Relaxed structures: Fm-3m Al(111) on Pnma SrZnO2(001)

8 cells of Al(111) on 3 of SrZnO2(001), with [10-1] along [100]; the film is strained by +2.9% and +2.6% in the plane and −2.0% along its normal. The learned potential PET-MAD placed the film on the substrate, for up to three pairs of terminations. DFT then relaxed up to 6 Å on each side of the interface, with the rest of the substrate held and the rest of the film rigid, and the same atoms of each slab alone.

The interface (Al48O48Sr24Zn24), relaxed in r2SCAN+rVV10:
144
Lattice="0 5.7911 0 -9.9988 0 0 0 0 48" pbc="T T F"
O -7.498 4.408 6.653
O -4.165 4.408 6.653
O -0.833 4.408 6.653
Zn -9.165 3.937 7.351
Zn -5.832 3.937 7.351
Zn -2.499 3.937 7.351
Sr -7.499 0.884 7.606
Sr -4.166 0.884 7.606
Sr -0.833 0.884 7.606
O -9.166 2.442 8.652
O -5.834 2.442 8.652
O -2.501 2.442 8.652
O -9.167 5.423 8.976
O -5.834 5.423 8.976
O -2.501 5.423 8.976
Sr -7.499 3.903 10.09
Sr -4.166 3.903 10.09
Sr -0.833 3.903 10.09
Zn -9.165 1.105 10.213
Zn -5.832 1.105 10.213
Zn -2.499 1.105 10.213
O -7.498 1.493 11.19
O -4.165 1.493 11.19
O -0.832 1.493 11.19
O -9.165 4.286 12.077
O -5.833 4.286 12.077
O -2.5 4.286 12.077
Sr -9.165 1.783 13.109
Sr -5.833 1.783 13.109
Sr -2.5 1.783 13.109
Zn -7.499 4.606 13.094
Zn -4.166 4.606 13.094
Zn -0.833 4.606 13.094
O -7.499 0.29 14.364
O -4.166 0.29 14.364
O -0.833 0.29 14.364
O -7.499 3.185 14.536
O -4.166 3.185 14.536
O -0.833 3.185 14.536
Zn -7.499 1.711 15.806
Zn -4.166 1.711 15.806
Zn -0.833 1.711 15.806
Sr -9.165 4.679 15.791
Sr -5.833 4.679 15.791
Sr -2.5 4.679 15.791
O -9.165 1.391 16.823
O -5.833 1.391 16.823
O -2.5 1.391 16.823
O -7.499 4.4 17.736
O -4.166 4.4 17.736
O -0.833 4.4 17.736
Sr -7.499 1.112 18.768
Sr -4.166 1.112 18.768
Sr -0.833 1.112 18.768
Zn -9.165 4.08 18.753
Zn -5.833 4.08 18.753
Zn -2.5 4.08 18.753
O -9.165 2.606 20.023
O -5.833 2.606 20.023
O -2.5 2.606 20.023
O -9.165 5.501 20.195
O -5.833 5.501 20.195
O -2.5 5.501 20.195
Zn -9.165 1.185 21.465
Zn -5.833 1.185 21.465
Zn -2.5 1.185 21.465
Sr -7.499 4.008 21.45
Sr -4.166 4.008 21.45
Sr -0.833 4.008 21.45
O -7.499 1.505 22.482
O -4.166 1.505 22.482
O -0.833 1.505 22.482
O -9.167 4.339 23.363
O -5.817 4.309 23.391
O -2.518 4.311 23.392
Zn -7.489 4.701 24.343
Zn -0.846 4.703 24.342
Sr -9.168 1.868 24.352
Zn -4.169 4.64 24.422
Sr -5.795 1.82 24.477
Sr -2.541 1.822 24.476
O -4.168 0.296 25.699
O -7.573 0.356 25.655
O -0.766 0.359 25.657
O -7.459 3.283 25.768
O -0.878 3.284 25.768
O -4.167 3.176 25.959
Zn -7.568 1.813 27.047
Sr -9.169 4.66 26.954
Sr -5.822 4.759 27.024
Sr -2.514 4.768 27.015
Zn -0.777 1.82 27.053
Zn -4.168 1.968 27.604
O -6.056 1.228 28.023
O -2.279 1.224 28.041
O -9.169 2.354 27.981
Al -6.508 1.195 29.795
Al -1.833 1.194 29.816
Al -9.159 2.531 29.797
Al -4.174 2.84 30.097
Al -6.731 4.106 30.188
Al -1.554 4.087 30.176
Al -9.126 5.532 30.17
Al -4.178 5.526 30.24
Al -5.045 1.248 32.329
Al -0.037 1.238 32.28
Al -7.543 2.597 32.307
Al -2.517 2.632 32.331
Al -9.964 4.085 32.372
Al -5.017 4.1 32.413
Al -7.49 5.562 32.371
Al -2.469 5.572 32.372
Al -8.334 1.206 34.621
Al -3.335 1.206 34.621
Al -5.835 2.654 34.621
Al -0.835 2.654 34.621
Al -8.334 4.101 34.621
Al -3.335 4.101 34.621
Al -5.835 5.549 34.621
Al -0.835 5.549 34.621
Al -6.668 1.206 36.871
Al -1.669 1.206 36.871
Al -9.168 2.654 36.871
Al -4.168 2.654 36.871
Al -6.668 4.101 36.871
Al -1.669 4.101 36.871
Al -9.168 5.549 36.871
Al -4.168 5.549 36.871
Al -9.994 1.202 39.116
Al -4.995 1.202 39.116
Al -7.495 2.65 39.116
Al -2.495 2.65 39.116
Al -9.994 4.098 39.116
Al -4.995 4.098 39.116
Al -7.495 5.546 39.116
Al -2.495 5.546 39.116
Al -8.326 1.197 41.396
Al -3.327 1.197 41.396
Al -5.826 2.644 41.396
Al -0.827 2.644 41.396
Al -8.326 4.092 41.396
Al -3.327 4.092 41.396
Al -5.826 5.54 41.396
Al -0.827 5.54 41.396

The strained slab of Fm-3m Al(111) alone (Al48), relaxed in r2SCAN+rVV10:
48
Lattice="0 5.7911 0 -9.9988 0 0 0 0 25.6" pbc="T T F"
Al -6.683 1.214 7.103
Al -1.684 1.214 7.103
Al -9.183 2.661 7.103
Al -4.184 2.661 7.103
Al -6.683 4.109 7.103
Al -1.684 4.109 7.103
Al -9.183 5.557 7.103
Al -4.184 5.557 7.103
Al -5.02 1.214 9.404
Al -0.021 1.214 9.404
Al -7.52 2.661 9.404
Al -2.521 2.661 9.404
Al -5.02 4.109 9.404
Al -0.021 4.109 9.404
Al -7.52 5.557 9.404
Al -2.521 5.557 9.404
Al -8.343 1.213 11.675
Al -3.343 1.213 11.675
Al -5.843 2.661 11.675
Al -0.844 2.661 11.675
Al -8.343 4.108 11.675
Al -3.343 4.108 11.675
Al -5.843 5.556 11.675
Al -0.844 5.556 11.675
Al -6.676 1.213 13.925
Al -1.677 1.213 13.925
Al -9.176 2.661 13.925
Al -4.177 2.661 13.925
Al -6.676 4.108 13.925
Al -1.677 4.108 13.925
Al -9.176 5.556 13.925
Al -4.177 5.556 13.925
Al -5.003 1.209 16.17
Al -0.004 1.209 16.17
Al -7.503 2.657 16.17
Al -2.504 2.657 16.17
Al -5.003 4.105 16.17
Al -0.004 4.105 16.17
Al -7.503 5.553 16.17
Al -2.504 5.553 16.17
Al -8.334 1.204 18.45
Al -3.335 1.204 18.45
Al -5.835 2.651 18.45
Al -0.835 2.651 18.45
Al -8.334 4.099 18.45
Al -3.335 4.099 18.45
Al -5.835 5.547 18.45
Al -0.835 5.547 18.45
